Relaxed surfaces of CsMo20P16Sb8 (P-6m2)

Miller indices refer to the conventional cell with roughly a = 6.4 Å, c = 23.5 Å. A slab's termination, or an adsorbate's site, needn't be the most stable one. Unless it was free, the lattice is the bulk crystal's, which may come from another functional.

A (0001) slab (2 Cs, 40 Mo, 32 P and 16 Sb atoms), relaxed in PBEsol:
90
Lattice="6.4257 0 0 0 11.1297 0 0 0 40.0187" pbc="T T F"
Cs 3.213 9.243 8.537
Sb 0 1.87 11.594
Sb 3.213 1.86 11.597
Sb 1.606 4.631 11.589
Sb 4.82 4.631 11.589
Sb 0 7.416 11.602
Sb 3.213 7.4 11.648
Sb 1.599 10.213 11.65
Sb 4.826 10.213 11.65
Mo 0 0.011 13.692
Mo 3.213 0.013 13.7
Mo 1.607 2.786 13.691
Mo 4.819 2.786 13.691
Mo 0 5.561 13.688
Mo 3.213 5.555 13.691
Mo 1.599 8.341 13.698
Mo 4.826 8.341 13.698
P 0 1.863 15.23
P 3.213 1.864 15.233
P 1.604 4.637 15.229
P 4.821 4.637 15.229
P 0 7.412 15.233
P 3.213 7.415 15.23
P 1.607 10.203 15.232
P 4.819 10.203 15.232
Mo 0 0.004 16.842
Mo 3.213 0.003 16.844
Mo 1.606 2.786 16.845
Mo 4.82 2.786 16.845
Mo 0 5.562 16.845
Mo 3.213 5.563 16.844
Mo 1.606 8.346 16.843
Mo 4.819 8.346 16.843
P 0 1.857 18.421
P 3.213 1.857 18.422
P 1.607 4.638 18.423
P 4.819 4.638 18.423
P 0 7.42 18.419
P 3.213 7.419 18.418
P 1.606 10.203 18.416
P 4.819 10.203 18.416
Mo 0 0 20.008
Mo 3.213 0 20.009
Mo 1.606 2.783 20.011
Mo 4.82 2.783 20.011
Mo 0 5.565 20.01
Mo 3.213 5.565 20.011
Mo 1.607 8.348 20.008
Mo 4.819 8.348 20.008
P 0 1.854 21.6
P 3.213 1.855 21.6
P 1.606 4.638 21.602
P 4.819 4.638 21.602
P 0 7.422 21.597
P 3.213 7.422 21.598
P 1.606 10.203 21.596
P 4.82 10.203 21.596
Mo 1.606 2.781 23.176
Mo 4.819 2.781 23.176
Mo 0 5.568 23.175
Mo 3.213 5.569 23.177
Mo 1.607 8.351 23.173
Mo 4.819 8.351 23.173
Mo 0 11.127 23.175
Mo 3.213 11.127 23.174
P 3.213 1.847 24.786
P 0 1.851 24.788
P 1.606 4.638 24.787
P 4.819 4.638 24.787
P 0 7.428 24.786
P 3.213 7.428 24.789
P 1.609 10.202 24.79
P 4.817 10.202 24.79
Mo 1.613 2.776 26.321
Mo 4.812 2.776 26.321
Mo 0 5.578 26.319
Mo 3.213 5.576 26.326
Mo 1.606 8.35 26.328
Mo 4.82 8.35 26.328
Mo 0 11.12 26.328
Mo 3.213 11.126 26.33
Sb 0 1.835 28.37
Sb 3.213 1.851 28.417
Sb 1.613 4.648 28.369
Sb 4.812 4.648 28.369
Sb 0 7.425 28.421
Sb 3.213 7.434 28.425
Sb 1.607 10.196 28.429
Sb 4.819 10.196 28.429
Cs 0 3.678 31.482

A (20-21) slab (4 Cs, 80 Mo, 64 P and 32 Sb atoms), relaxed in PBEsol with the first 74 atoms held:
180
Lattice="6.4257 0 0 3.2129 47.6037 0 0 0 27.3163" pbc="T T F"
Sb 3.213 14.038 11.633
Sb 6.426 14.057 11.637
Sb 4.818 37.86 11.634
Sb 8.034 37.86 11.634
Mo 1.606 22.501 11.695
Mo 4.82 22.501 11.695
Mo 3.213 46.303 11.695
Mo 6.426 46.303 11.696
Mo 3.213 1.843 12.066
Mo 6.426 1.845 12.066
P 3.213 17.645 12.057
P 6.426 17.642 12.056
Mo 4.82 25.645 12.065
Mo 8.032 25.645 12.065
P 4.82 41.444 12.058
P 8.031 41.444 12.058
Cs 6.426 34.348 12.156
Mo 3.213 4.971 12.43
Mo 6.426 4.976 12.434
P 3.213 20.814 12.431
P 6.426 20.814 12.431
Mo 4.816 28.772 12.435
Mo 8.035 28.772 12.435
P 4.819 44.616 12.43
P 8.032 44.616 12.43
P 1.606 0.169 12.802
P 4.82 0.169 12.802
P 3.213 23.97 12.802
P 6.426 23.971 12.802
P 1.607 3.341 13.176
P 4.819 3.341 13.176
P 3.213 27.14 13.175
P 6.426 27.143 13.175
Sb 1.605 6.925 13.597
Sb 4.821 6.925 13.597
Sb 3.213 30.747 13.6
Sb 6.426 30.727 13.599
Mo 3.213 15.905 13.717
Mo 6.426 15.899 13.72
Mo 4.816 39.706 13.722
Mo 8.035 39.706 13.722
Mo 3.213 19.031 14.089
Mo 6.426 19.029 14.088
Mo 4.82 42.833 14.088
Mo 8.032 42.833 14.088
Sb 1.605 13.732 14.398
Sb 4.821 13.732 14.398
Sb 3.213 37.515 14.396
Sb 6.426 37.534 14.4
Mo 3.213 22.176 14.459
Mo 6.426 22.176 14.459
Mo 4.82 45.977 14.458
Mo 8.032 45.977 14.458
Mo 1.607 1.518 14.828
Mo 4.819 1.518 14.828
P 1.607 17.317 14.821
P 4.819 17.317 14.821
Mo 3.213 25.32 14.829
Mo 6.426 25.322 14.829
P 3.213 41.122 14.821
P 6.426 41.119 14.82
Cs 3.213 10.22 14.919
Mo 1.603 4.645 15.199
Mo 4.822 4.645 15.199
P 1.606 20.489 15.194
P 4.82 20.489 15.194
Mo 3.213 28.447 15.193
Mo 6.426 28.452 15.197
P 3.213 44.291 15.194
P 6.426 44.29 15.194
P 1.606 23.646 15.565
P 4.82 23.646 15.565
P 3.213 47.447 15.565
P 6.426 47.448 15.566
Sb 1.612 14.22 8.609
Sb 4.814 14.22 8.609
Mo 3.213 16.415 8.647
Mo 6.426 16.416 8.65
Sb 3.213 37.963 8.661
Sb 6.426 37.96 8.663
Mo 4.822 40.183 8.674
Mo 8.03 40.183 8.674
Mo 3.213 19.628 8.822
Mo 6.426 19.63 8.822
Mo 4.819 43.418 8.825
Mo 8.033 43.418 8.825
P 1.606 17.982 9.196
P 4.82 17.982 9.196
Mo 3.213 22.795 9.189
Mo 6.426 22.795 9.19
P 3.213 41.76 9.189
P 6.426 41.765 9.181
Mo 4.82 46.593 9.191
Mo 8.031 46.593 9.191
Cs 6.426 10.902 9.528
Mo 1.603 2.15 9.572
Mo 4.823 2.15 9.572
P 1.607 21.146 9.631
P 4.819 21.146 9.631
Mo 3.213 25.955 9.573
Mo 6.426 25.953 9.572
P 3.213 44.941 9.63
P 6.426 44.94 9.629
P 3.213 0.492 10.008
P 6.426 0.489 10.009
P 4.819 24.294 10.009
P 8.033 24.294 10.009
Mo 1.625 5.314 10.17
Mo 4.801 5.314 10.17
Mo 3.213 29.113 10.17
Mo 6.426 29.114 10.175
P 3.213 3.653 10.315
P 6.426 3.672 10.323
P 4.82 27.463 10.323
P 8.031 27.463 10.323
Sb 3.213 7.491 10.592
Sb 4.812 31.258 10.639
Sb 8.039 31.258 10.639
Sb 6.426 7.426 10.709
Mo 1.609 16.188 10.926
Mo 4.817 16.188 10.926
Mo 3.213 39.989 10.946
Mo 6.426 39.995 10.938
Mo 1.606 19.348 11.306
Mo 4.819 19.348 11.306
Mo 3.213 43.147 11.306
Mo 6.426 43.147 11.305
P 3.213 2.996 15.851
P 6.426 2.994 15.851
P 4.819 26.8 15.854
P 8.033 26.8 15.854
Mo 1.602 15.653 16.44
Mo 4.824 15.653 16.44
Mo 6.426 39.447 16.44
Mo 3.213 39.451 16.439
Sb 3.213 6.643 16.475
Sb 6.426 6.669 16.476
Sb 4.822 30.445 16.466
Sb 8.03 30.445 16.466
Mo 1.606 18.728 16.789
Mo 4.82 18.728 16.789
Mo 3.213 42.53 16.788
Mo 6.426 42.529 16.787
Sb 6.426 13.479 17.099
Sb 3.213 13.52 17.176
Mo 1.607 21.859 17.16
Mo 4.819 21.859 17.16
Sb 4.819 37.326 17.179
Sb 8.032 37.326 17.179
Mo 3.213 45.659 17.16
Mo 6.426 45.658 17.16
Mo 3.213 1.187 17.506
Mo 6.426 1.186 17.506
Mo 4.82 24.991 17.505
Mo 8.031 24.991 17.505
P 3.213 17.013 17.615
P 6.426 17.015 17.617
Cs 3.213 33.774 17.643
P 4.819 40.817 17.617
P 8.032 40.817 17.617
Mo 3.213 4.235 17.843
Mo 6.426 4.237 17.841
Mo 4.821 28.04 17.85
Mo 8.03 28.04 17.85
P 3.213 20.164 17.991
P 6.426 20.167 17.993
P 4.82 43.965 17.995
P 8.032 43.965 17.995
P 3.213 23.321 18.355
P 6.426 23.318 18.356
P 4.819 47.12 18.354
P 8.032 47.12 18.354
P 1.606 2.662 18.692
P 4.82 2.662 18.692
P 3.213 26.463 18.696
P 6.426 26.461 18.698
Sb 1.604 6.115 19.112
Sb 4.822 6.115 19.112
Sb 3.213 29.91 19.133
Sb 6.426 29.934 19.108

A (0001) slab (1 Cs, 20 Mo, 16 P and 8 Sb atoms), relaxed in PBEsol with the first 28 atoms held:
45
Lattice="6.4257 0 0 -3.2129 5.5648 0 0 0 36.6111" pbc="T T F"
Mo 0 0 13.689
Mo 3.213 0.004 13.695
Mo 1.61 2.781 13.695
Mo 4.816 2.781 13.695
P 0 1.856 15.226
P 3.213 1.855 15.229
P -1.606 4.637 15.226
P 1.606 4.637 15.226
Mo 0 0 16.841
Mo 3.213 0 16.843
Mo -1.606 2.783 16.843
Mo 1.606 2.783 16.843
P 0 1.855 18.42
P 3.213 1.855 18.42
P -1.607 4.637 18.42
P 1.607 4.637 18.42
Mo 0 0 20.009
Mo 3.213 0 20.009
Mo -1.606 2.783 20.009
Mo 1.606 2.783 20.009
P 0 1.855 21.599
P 3.213 1.855 21.598
P -1.607 4.637 21.599
P 1.607 4.637 21.599
Mo 0 0 23.177
Mo 3.213 0 23.175
Mo -1.606 2.783 23.175
Mo 1.606 2.783 23.175
Cs 0 3.71 8.512
Sb 0 1.847 11.642
Sb 3.213 1.855 11.607
Sb -1.613 4.641 11.642
Sb 1.613 4.641 11.642
P 0 1.855 24.795
P 3.213 1.855 24.794
P -1.606 4.637 24.795
P 1.606 4.637 24.795
Mo 0 0 26.325
Mo 3.213 0 26.325
Mo -1.606 2.783 26.325
Mo 1.606 2.783 26.325
Sb 0 1.854 28.442
Sb 3.213 1.855 28.443
Sb -1.607 4.638 28.442
Sb 1.607 4.638 28.442

A (10-10) slab (2 Cs, 40 Mo, 32 P and 16 Sb atoms), relaxed in PBEsol with the first 44 atoms held:
90
Lattice="6.4257 0 0 0 23.6387 0 0 0 25.6601" pbc="T T F"
Mo 1.606 0 10.976
Mo 4.82 0 10.976
Mo 1.606 3.166 10.976
Mo 4.82 3.166 10.976
Mo 1.61 6.315 10.978
Mo 4.816 6.315 10.978
Mo 1.61 17.324 10.978
Mo 4.816 17.324 10.978
Mo 1.606 20.473 10.976
Mo 4.82 20.473 10.976
P 0 1.589 11.904
P 3.213 1.589 11.904
P 0 4.783 11.903
P 3.213 4.78 11.904
Sb 0 8.392 11.905
Sb 3.213 8.412 11.904
Sb 0 15.246 11.905
Sb 3.213 15.227 11.904
P 0 18.856 11.903
P 3.213 18.858 11.904
P 0 22.049 11.904
P 3.213 22.05 11.904
Mo 0 0 13.759
Mo 3.213 0 13.759
Mo 0 3.168 13.759
Mo 3.213 3.166 13.759
Mo 0 6.32 13.759
Mo 3.213 6.315 13.755
Mo 0 17.319 13.759
Mo 3.213 17.324 13.755
Mo 0 20.471 13.759
Mo 3.213 20.473 13.759
P 1.606 1.589 14.686
P 4.82 1.589 14.686
P 1.607 4.783 14.686
P 4.819 4.783 14.686
Sb 1.605 8.392 14.685
Sb 4.821 8.392 14.685
Sb 1.605 15.246 14.685
Sb 4.821 15.246 14.685
P 1.607 18.856 14.686
P 4.819 18.856 14.686
P 1.606 22.049 14.686
P 4.82 22.049 14.686
Mo 0 0 8.455
Mo 3.213 0 8.454
Mo 0 3.182 8.463
Mo 3.213 3.183 8.463
Mo 0 20.457 8.463
Mo 3.213 20.456 8.463
Mo 0 6.394 8.693
Mo 3.213 6.395 8.692
Mo 0 17.245 8.693
Mo 3.213 17.243 8.692
Sb 1.611 8.581 8.901
Sb 4.815 8.581 8.901
Sb 1.611 15.058 8.901
Sb 4.815 15.058 8.901
P 1.606 4.77 9.033
P 4.82 4.77 9.033
P 1.606 18.868 9.033
P 4.82 18.868 9.033
P 1.607 1.586 9.092
P 4.819 1.586 9.092
P 1.607 22.053 9.092
P 4.819 22.053 9.092
Cs 0 11.819 10.226
Cs 3.213 11.819 16.016
Mo 1.608 0 16.479
Mo 4.818 0 16.479
Mo 1.606 3.15 16.477
Mo 4.819 3.15 16.477
Mo 1.598 6.246 16.492
Mo 4.828 6.246 16.492
Mo 1.598 17.392 16.492
Mo 4.828 17.392 16.492
Mo 1.606 20.489 16.477
Mo 4.819 20.489 16.477
Sb 0 8.333 17.388
Sb 0 15.306 17.388
P 0 1.579 17.506
P 3.213 1.585 17.504
P 0 4.75 17.499
P 3.213 4.757 17.495
Sb 3.213 8.236 17.535
Sb 3.213 15.403 17.535
P 0 18.888 17.499
P 3.213 18.881 17.495
P 0 22.06 17.506
P 3.213 22.054 17.504

A (10-11) slab (2 Cs, 40 Mo, 32 P and 16 Sb atoms), relaxed in PBEsol with the first 38 atoms held:
90
Lattice="6.4257 0 0 3.2129 24.2849 0 0 0 28.7754" pbc="T T F"
P 4.82 16.866 12.151
P 8.031 16.866 12.151
Mo 3.213 21.735 12.344
Mo 6.426 21.734 12.344
Sb 6.426 6.043 12.463
Sb 3.213 6.063 12.466
P 4.819 19.975 12.882
P 8.032 19.975 12.882
Mo 3.213 0.531 13.069
Mo 6.426 0.533 13.069
Mo 4.816 14.95 13.607
Mo 8.035 14.95 13.607
P 4.819 23.069 13.61
P 8.032 23.069 13.61
Mo 3.213 3.597 13.787
Mo 6.426 3.601 13.792
Sb 3.213 12.696 14.027
Sb 6.426 12.715 14.033
P 1.607 1.893 14.343
P 4.819 1.893 14.343
Mo 4.82 18.015 14.326
Mo 8.032 18.015 14.326
P 3.213 16.231 14.859
P 6.426 16.229 14.858
Mo 4.82 21.097 15.052
Mo 8.032 21.097 15.052
Sb 1.605 5.406 15.169
Sb 4.821 5.406 15.169
P 3.213 19.338 15.591
P 6.426 19.337 15.591
Mo 4.82 24.179 15.777
Mo 8.032 24.179 15.777
Mo 3.213 14.314 16.31
Mo 6.426 14.308 16.312
P 3.213 22.431 16.319
P 6.426 22.432 16.319
Mo 1.603 2.958 16.501
Mo 4.822 2.958 16.501
Sb 3.213 13.806 8.335
Sb 6.426 13.801 8.342
Mo 4.821 15.999 8.646
Mo 8.03 15.999 8.646
Mo 4.818 19.19 9.159
Mo 8.033 19.19 9.159
P 3.213 17.504 9.344
P 6.426 17.51 9.337
Mo 4.82 22.296 9.878
Mo 8.031 22.296 9.878
P 3.213 20.609 10.138
P 6.426 20.608 10.138
Mo 1.605 1.091 10.613
Mo 4.821 1.091 10.613
Mo 3.213 15.54 10.878
Mo 6.426 15.548 10.872
P 3.213 23.687 10.871
P 6.426 23.688 10.87
Sb 4.819 13.335 11.236
Sb 8.032 13.335 11.236
Mo 1.612 4.107 11.502
Mo 4.813 4.107 11.502
P 3.213 2.478 11.552
P 6.426 2.485 11.553
Cs 6.426 9.759 11.562
Mo 3.213 18.641 11.599
Mo 6.426 18.642 11.598
Cs 3.213 8.589 16.721
Sb 1.606 12.133 16.807
Sb 4.82 12.133 16.807
P 3.213 1.246 16.963
P 6.426 1.243 16.964
Mo 3.213 17.389 16.971
Mo 6.426 17.387 16.97
P 4.819 15.583 17.598
P 8.033 15.583 17.598
Mo 3.213 20.465 17.699
Mo 6.426 20.465 17.699
Sb 3.213 4.801 17.998
Sb 6.426 4.818 18.005
P 4.82 18.684 18.333
P 8.032 18.684 18.333
Mo 3.213 23.541 18.402
Mo 6.426 23.542 18.402
Mo 3.213 2.248 19.083
Mo 6.426 2.248 19.082
P 4.82 21.782 19.051
P 8.032 21.782 19.051
P 1.606 0.588 19.747
P 4.819 0.588 19.747
Sb 1.605 3.977 20.55
Sb 4.821 3.977 20.55

A (10-12) slab (3 Cs, 60 Mo, 48 P and 24 Sb atoms), relaxed in PBEsol with the first 59 atoms held:
135
Lattice="6.4257 0 0 0 26.1277 0 0 0 31.0894" pbc="T T F"
P 0 21.244 12.45
P 3.213 21.244 12.45
Sb 1.605 2.457 12.83
Sb 4.821 2.457 12.83
Sb 0 9.842 13.234
Sb 3.213 9.826 13.225
Mo 1.61 12.117 13.281
Mo 4.816 12.117 13.281
Mo 0 19.016 13.452
Mo 3.213 19.016 13.451
P 1.607 17.183 13.613
P 4.819 17.183 13.613
Mo 1.603 25.914 13.626
Mo 4.822 25.914 13.626
P 0 24.131 13.809
P 3.213 24.134 13.81
Mo 1.606 14.967 14.62
Mo 4.82 14.967 14.62
P 0 13.109 14.77
P 3.213 13.111 14.772
Mo 0 21.881 14.8
Mo 3.213 21.882 14.801
P 1.607 20.059 14.967
P 4.819 20.059 14.967
Cs 3.213 5.162 15.13
Sb 3.213 1.271 15.35
Sb 0 1.289 15.356
Sb 1.605 8.658 15.75
Sb 4.821 8.658 15.75
Mo 0 10.928 15.794
Mo 3.213 10.934 15.793
Mo 1.606 17.831 15.969
Mo 4.82 17.831 15.969
P 0 15.998 16.131
P 3.213 15.998 16.131
Mo 0 24.731 16.138
Mo 3.213 24.734 16.144
P 1.606 22.949 16.328
P 4.82 22.949 16.328
Mo 0 13.78 17.137
Mo 3.213 13.781 17.138
P 1.607 11.923 17.288
P 4.819 11.923 17.288
Mo 1.606 20.696 17.317
Mo 4.82 20.696 17.317
P 0 18.874 17.485
P 3.213 18.874 17.485
Sb 1.608 0.087 17.865
Sb 4.818 0.087 17.865
Sb 0 7.455 18.259
Sb 3.213 7.472 18.269
Mo 1.603 9.747 18.315
Mo 4.822 9.747 18.315
Mo 0 16.646 18.486
Mo 3.213 16.646 18.486
P 1.606 14.813 18.648
P 4.82 14.813 18.648
Mo 1.61 23.543 18.66
Mo 4.816 23.543 18.66
Sb 0 12.163 7.888
Sb 3.213 12.169 7.879
P 1.606 19.415 8.532
P 4.819 19.415 8.532
Mo 1.604 14.249 8.639
Mo 4.821 14.249 8.639
P 3.213 0.197 8.747
Mo 0 21.22 8.66
Mo 3.213 21.219 8.66
P 0 0.352 8.824
Sb 3.213 4.27 8.958
Mo 1.758 2.009 9.285
Mo 4.668 2.009 9.285
Cs 0 7.584 9.684
P 0 15.589 9.654
P 3.213 15.584 9.655
Mo 1.607 17.312 9.72
Mo 4.819 17.312 9.72
P 1.604 22.453 9.868
P 4.822 22.453 9.868
Mo 0 24.201 9.884
Mo 3.213 24.183 9.937
Sb 0 3.844 10.316
Sb 1.608 11.064 10.636
Sb 4.818 11.064 10.636
Mo 0 13.318 10.705
Mo 3.213 13.311 10.707
Mo 1.608 20.216 10.905
Mo 4.818 20.216 10.905
Mo 3.213 0.885 11.128
P 0 18.383 11.118
P 3.213 18.384 11.118
Mo 0 0.93 11.219
P 1.58 25.253 11.325
P 4.846 25.253 11.325
Mo 0 16.159 12.097
Mo 3.213 16.16 12.096
P 1.607 14.307 12.254
P 4.819 14.307 12.254
Mo 1.604 23.046 12.284
Mo 4.822 23.046 12.284
P 0 21.759 18.783
P 3.213 21.756 18.785
Mo 1.607 12.647 19.636
Mo 4.818 12.647 19.636
P 0 10.836 19.719
P 3.213 10.832 19.717
Mo 0 19.539 19.805
Mo 3.213 19.538 19.805
P 1.606 17.726 19.943
P 4.819 17.726 19.943
Cs 0 2.97 19.952
Sb 0 25.073 20.464
Sb 3.213 25.085 20.474
Mo 0 8.676 20.767
Mo 3.213 8.67 20.769
Sb 1.605 6.454 20.86
Sb 4.821 6.454 20.86
Mo 1.606 15.514 20.966
Mo 4.819 15.514 20.966
Mo 0 22.361 21.073
Mo 3.213 22.358 21.074
P 0 13.695 21.289
P 3.213 13.694 21.29
P 1.605 20.607 21.476
P 4.82 20.607 21.476
Mo 3.213 11.449 21.959
Mo 0 11.45 21.961
P 1.606 9.765 22.219
P 4.819 9.765 22.219
Mo 1.606 18.35 22.154
Mo 4.82 18.35 22.154
P 0 16.662 22.472
P 3.213 16.664 22.471
Sb 1.609 23.706 22.867
Sb 4.817 23.706 22.867

A (10-11) slab (2 Cs, 40 Mo, 32 P and 16 Sb atoms), relaxed in PBEsol with the first 33 atoms held:
90
Lattice="6.4257 0 0 3.2129 24.2849 0 0 0 27.0261" pbc="T T F"
Mo 1.603 5.509 11.621
Mo 4.822 5.509 11.621
Sb 4.821 14.628 11.86
Sb 8.031 14.628 11.86
Cs 3.213 11.08 11.978
P 3.213 3.806 12.171
P 6.426 3.803 12.171
Mo 3.213 19.928 12.156
Mo 6.426 19.926 12.155
P 4.819 18.141 12.688
P 8.033 18.141 12.688
Mo 3.213 23.01 12.881
Mo 6.426 23.01 12.881
Sb 3.213 7.319 13
Sb 6.426 7.338 13.003
P 4.82 21.25 13.419
P 8.032 21.25 13.419
Mo 3.213 1.808 13.607
Mo 6.426 1.807 13.607
P 1.607 0.06 14.148
P 4.819 0.06 14.148
Mo 4.822 16.225 14.144
Mo 8.029 16.225 14.144
Mo 3.213 4.877 14.329
Mo 6.426 4.872 14.324
Sb 3.213 13.99 14.571
Sb 6.426 13.972 14.565
P 1.606 3.168 14.88
P 4.82 3.168 14.88
Mo 4.819 19.29 14.864
Mo 8.032 19.29 14.864
P 3.213 17.504 15.395
P 6.426 17.507 15.397
Mo 3.213 2.924 8.462
Mo 6.426 2.924 8.461
P 1.606 1.139 8.741
P 4.82 1.139 8.741
Sb 3.213 15.083 8.921
Sb 6.426 15.086 8.919
Mo 4.817 17.292 9.188
Mo 8.034 17.292 9.188
P 1.606 4.352 9.366
P 4.819 4.352 9.366
Mo 3.213 6.013 9.389
Mo 6.426 6.016 9.389
Mo 4.82 20.48 9.716
Mo 8.031 20.48 9.716
P 3.213 18.799 9.88
P 6.426 18.794 9.887
Sb 1.604 8.111 10.062
Sb 4.821 8.111 10.062
Mo 4.819 23.616 10.338
Mo 8.032 23.616 10.338
P 3.213 21.913 10.679
P 6.426 21.914 10.679
Mo 1.606 2.425 10.897
Mo 4.82 2.425 10.897
Mo 3.213 16.831 11.413
Mo 6.426 16.824 11.419
P 3.213 0.692 11.468
P 6.426 0.692 11.468
Mo 4.819 22.4 15.582
Mo 8.032 22.4 15.582
Sb 1.609 6.708 15.812
Sb 4.816 6.708 15.812
P 3.213 20.636 16.064
P 6.426 20.636 16.065
Mo 1.608 1.202 16.285
Mo 4.818 1.202 16.285
Mo 3.213 15.639 16.804
Mo 6.426 15.643 16.803
Mo 1.609 4.19 16.975
Mo 4.817 4.19 16.975
P 3.213 23.762 16.975
P 6.426 23.76 16.977
Cs 6.426 9.892 17.295
Sb 4.818 13.458 17.295
Sb 8.033 13.458 17.295
Mo 3.213 18.667 17.492
Mo 6.426 18.668 17.492
P 3.213 2.514 17.648
P 6.426 2.515 17.648
P 4.82 16.896 18.104
P 8.032 16.896 18.104
Mo 3.213 21.697 18.108
Mo 6.426 21.697 18.109
Sb 6.426 5.931 18.417
Sb 3.213 5.956 18.396
P 4.819 20.122 18.717
P 8.033 20.122 18.717

A (10-12) slab (3 Cs, 60 Mo, 48 P and 24 Sb atoms), relaxed in PBEsol with the first 98 atoms held:
135
Lattice="6.4257 0 0 0 26.1277 0 0 0 36.1241" pbc="T T F"
P 0 21.244 12.45
P 3.213 21.244 12.45
Sb 0 9.842 13.234
Sb 3.213 9.826 13.225
Mo 1.61 12.117 13.281
Mo 4.816 12.117 13.281
Mo 0 19.016 13.452
Mo 3.213 19.016 13.451
P 1.607 17.183 13.613
P 4.819 17.183 13.613
Mo 1.603 25.914 13.626
Mo 4.822 25.914 13.626
P 0 24.131 13.809
P 3.213 24.134 13.81
Mo 1.606 14.967 14.62
Mo 4.82 14.967 14.62
P 0 13.109 14.77
P 3.213 13.111 14.772
Mo 0 21.881 14.8
Mo 3.213 21.882 14.801
P 1.607 20.059 14.967
P 4.819 20.059 14.967
Cs 3.213 5.162 15.13
Sb 3.213 1.271 15.35
Sb 0 1.289 15.356
Sb 1.605 8.658 15.75
Sb 4.821 8.658 15.75
Mo 0 10.928 15.794
Mo 3.213 10.934 15.793
Mo 1.606 17.831 15.969
Mo 4.82 17.831 15.969
P 0 15.998 16.131
P 3.213 15.998 16.131
Mo 0 24.731 16.138
Mo 3.213 24.734 16.144
P 1.606 22.949 16.328
P 4.82 22.949 16.328
Mo 0 13.78 17.137
Mo 3.213 13.781 17.138
P 1.607 11.923 17.288
P 4.819 11.923 17.288
Mo 1.606 20.696 17.317
Mo 4.82 20.696 17.317
P 0 18.874 17.485
P 3.213 18.874 17.485
Sb 1.608 0.087 17.865
Sb 4.818 0.087 17.865
Sb 0 7.455 18.259
Sb 3.213 7.472 18.269
Mo 1.603 9.747 18.315
Mo 4.822 9.747 18.315
Mo 0 16.646 18.486
Mo 3.213 16.646 18.486
P 1.606 14.813 18.648
P 4.82 14.813 18.648
Mo 1.61 23.543 18.66
Mo 4.816 23.543 18.66
P 0 21.764 18.845
P 3.213 21.761 18.844
Mo 1.607 12.596 19.655
Mo 4.819 12.596 19.655
P 0 10.741 19.806
P 3.213 10.738 19.804
Mo 0 19.512 19.836
Mo 3.213 19.51 19.835
P 1.606 17.689 20.002
P 4.82 17.689 20.002
Cs 0 2.792 20.164
Sb 0 25.028 20.384
Sb 3.213 25.046 20.391
Sb 1.608 6.288 20.784
Sb 4.818 6.288 20.784
Mo 0 8.564 20.828
Mo 3.213 8.558 20.829
Mo 1.607 15.461 21.003
Mo 4.819 15.461 21.003
P 0 13.628 21.166
P 3.213 13.627 21.166
Mo 0 22.364 21.178
Mo 3.213 22.361 21.173
P 1.607 20.578 21.363
P 4.819 20.578 21.363
Mo 0 11.411 22.173
Mo 3.213 11.409 22.171
P 1.606 9.553 22.323
P 4.82 9.553 22.323
Mo 1.607 18.325 22.352
Mo 4.819 18.325 22.352
P 0 16.503 22.519
P 3.213 16.504 22.52
Sb 1.605 23.844 22.899
Sb 4.821 23.844 22.899
Mo 0 14.275 23.521
Mo 3.213 14.275 23.521
P 1.607 12.442 23.683
P 4.819 12.442 23.683
Mo 1.603 21.173 23.695
Mo 4.822 21.173 23.695
Sb 0 13.329 6.503
Cs 0 9.887 7.447
Sb 3.213 12.175 7.966
Mo 1.454 14.148 8.602
Mo 4.971 14.148 8.602
P 3.213 15.406 9.614
P 0 15.523 9.778
Mo 1.64 17.184 9.793
Mo 4.786 17.184 9.793
Sb 1.579 11.103 10.579
Sb 4.847 11.103 10.579
Mo 3.213 13.291 10.809
Mo 0 13.351 10.78
P 0 18.364 11.027
P 3.213 18.377 11.07
Mo 1.605 20.089 11.173
Mo 4.821 20.089 11.173
Mo 0 16.153 12.12
Mo 3.213 16.165 12.081
P 1.622 14.303 12.283
P 4.804 14.303 12.283
Mo 1.607 22.961 12.511
Mo 4.818 22.961 12.511
P 0 19.396 23.796
P 3.213 19.399 23.796
Mo 0 17.149 24.797
Mo 3.213 17.15 24.797
P 1.607 15.307 25.102
P 4.819 15.307 25.102
Sb 0 22.693 25.532
Sb 3.213 22.692 25.527
Mo 0 19.936 26.074
Mo 3.213 19.937 26.074
P 1.607 18.178 26.384
P 4.819 18.178 26.384
Sb 1.606 21.346 27.841
Sb 4.819 21.346 27.841
